Relaxed surfaces of TaNiPd2 (I4/mmm)

Miller indices refer to the conventional cell with roughly a = 3.8 Å, c = 7.8 Å. A slab's termination, or an adsorbate's site, needn't be the most stable one. Unless it was free, the lattice is the bulk crystal's, which may come from another functional.

A (112) slab (7 Ni, 14 Pd and 7 Ta atoms), relaxed in r2SCAN:
28
Lattice="4.77 0 0 0 5.3662 0 0 0 28.2103" pbc="T T F"
Pd 3.926 1.315 7.418
Pd 3.926 4.052 7.418
Ni 1.449 0 7.493
Ta 1.446 2.683 7.63
Ta 0.028 0 9.578
Ni 0.01 2.683 9.621
Pd 2.406 1.34 9.693
Pd 2.406 4.026 9.693
Ni 3.252 0 11.903
Pd 0.859 1.337 11.878
Ta 3.241 2.683 11.919
Pd 0.859 4.029 11.878
Ta 1.751 0 14.105
Pd 4.136 1.34 14.105
Ni 1.751 2.683 14.105
Pd 4.136 4.026 14.105
Ni 0.25 0 16.307
Pd 2.644 1.337 16.333
Ta 0.262 2.683 16.291
Pd 2.644 4.029 16.333
Pd 1.097 1.34 18.518
Pd 1.097 4.026 18.518
Ta 3.475 0 18.632
Ni 3.493 2.683 18.589
Ta 2.057 2.683 20.581
Ni 2.054 0 20.717
Pd 4.347 1.315 20.792
Pd 4.347 4.052 20.792

A (001) slab (4 Ni, 8 Pd and 4 Ta atoms), relaxed in r2SCAN with the first 8 atoms held:
16
Lattice="3.7945 0 0 0 3.7945 0 0 0 28.7032" pbc="T T F"
Ni 0 0 11.394
Ta 1.897 1.897 11.394
Pd 1.897 0 13.366
Pd 0 1.897 13.366
Ta 0 0 15.338
Ni 1.897 1.897 15.338
Pd 1.897 0 17.309
Pd 0 1.897 17.309
Ta 0 0 7.443
Ni 1.897 1.897 7.54
Pd 1.897 0 9.407
Pd 0 1.897 9.407
Ni 0 0 19.348
Ta 1.897 1.897 19.274
Pd 1.897 0 21.124
Pd 0 1.897 21.124

A (101) slab (10 Ni, 20 Pd and 10 Ta atoms), relaxed in r2SCAN:
40
Lattice="4.77 0 0 -1.7514 6.9629 0 0 0 31.997" pbc="T T F"
Ni 1.457 5.555 7.666
Pd -0.889 6.506 8.243
Pd 2.616 3.086 8.334
Ta 3.157 0.558 9.225
Ta 0.064 4.252 9.208
Pd 0.792 1.731 9.884
Pd 2.435 5.149 10.082
Ni 3.223 2.696 10.858
Ni -0.004 6.239 10.859
Pd 4.147 0.293 11.723
Pd 0.849 3.746 11.721
Ta 1.751 1.335 12.562
Ta 3.235 4.779 12.624
Pd 4.129 2.344 13.438
Pd 0.867 5.829 13.435
Ni 1.747 3.375 14.291
Ni -1.515 6.862 14.284
Pd 2.62 0.934 15.135
Pd -0.633 4.408 15.153
Ta 0.242 1.963 15.998
Ta 1.751 5.444 15.998
Pd -0.634 6.48 16.844
Pd 2.635 2.992 16.862
Ni 3.507 0.551 17.706
Ni 0.248 4.027 17.713
Pd 1.125 1.582 18.558
Pd 2.636 5.059 18.562
Ta 3.503 2.591 19.435
Ta 0.267 6.11 19.373
Pd 4.406 0.179 20.276
Pd 1.108 3.633 20.274
Ni 2.031 1.23 21.139
Ni 3.507 4.65 21.138
Pd 1.067 5.74 21.915
Pd -0.307 2.195 22.113
Ta 2.098 3.368 22.772
Ta -1.331 6.636 22.789
Pd 2.638 0.84 23.663
Pd -0.378 4.383 23.754
Ni 2.046 5.333 24.331

A (111) slab (18 Ni, 36 Pd and 18 Ta atoms), relaxed in r2SCAN:
72
Lattice="5.3662 0 0 0 16.6628 0 0 0 26.3307" pbc="T T F"
Ni 0 3.546 7.566
Ta 2.683 3.54 7.715
Pd 1.31 1.345 8.057
Pd 4.056 1.345 8.057
Pd 1.342 9.784 8.185
Pd 4.024 9.784 8.185
Ni 2.683 7.538 8.803
Ni 0 15.705 8.789
Ta 0 7.516 8.922
Ta 2.683 15.737 8.91
Pd 1.341 5.24 9.174
Pd 4.025 5.24 9.174
Pd 1.316 13.494 9.33
Pd 4.05 13.494 9.33
Ni 2.683 2.82 9.946
Ta 0 2.864 9.889
Ni 0 11.219 10.014
Ta 2.683 11.208 10.104
Pd 1.336 0.555 10.65
Pd 4.03 0.555 10.65
Pd 1.343 8.935 10.698
Pd 4.023 8.935 10.698
Ni 0 6.62 11.224
Ta 2.683 6.607 11.172
Ta 0 14.908 11.207
Ni 2.683 14.896 11.226
Pd 1.339 4.307 11.81
Pd 4.028 4.307 11.81
Pd 1.339 12.634 11.949
Pd 4.027 12.634 11.949
Ni 0 2.012 12.504
Ta 2.683 2 12.523
Ta 0 10.367 12.551
Ni 2.683 10.364 12.574
Pd 1.35 8.038 13.165
Pd 4.017 8.038 13.165
Pd 1.335 16.369 13.165
Pd 4.032 16.369 13.165
Ta 0 5.709 13.78
Ni 2.683 5.712 13.757
Ni 0 14.064 13.827
Ta 2.683 14.076 13.808
Pd 1.339 3.442 14.382
Pd 4.027 3.442 14.382
Pd 1.339 11.769 14.521
Pd 4.028 11.769 14.521
Ta 0 1.168 15.124
Ni 2.683 1.18 15.105
Ni 0 9.456 15.107
Ta 2.683 9.469 15.159
Pd 1.343 7.141 15.633
Pd 4.023 7.141 15.633
Pd 1.336 15.521 15.681
Pd 4.03 15.521 15.681
Ta 2.683 4.868 16.227
Ni 0 4.857 16.316
Ta 0 13.212 16.442
Ni 2.683 13.256 16.385
Pd 1.316 2.582 17
Pd 4.05 2.582 17
Pd 1.341 10.836 17.157
Pd 4.025 10.836 17.157
Ta 2.683 0.339 17.42
Ta 0 8.56 17.409
Ni 0 0.371 17.542
Ni 2.683 8.539 17.528
Pd 1.342 6.292 18.146
Pd 4.024 6.292 18.146
Pd 1.31 14.731 18.274
Pd 4.056 14.731 18.274
Ta 2.683 12.536 18.616
Ni 0 12.53 18.765
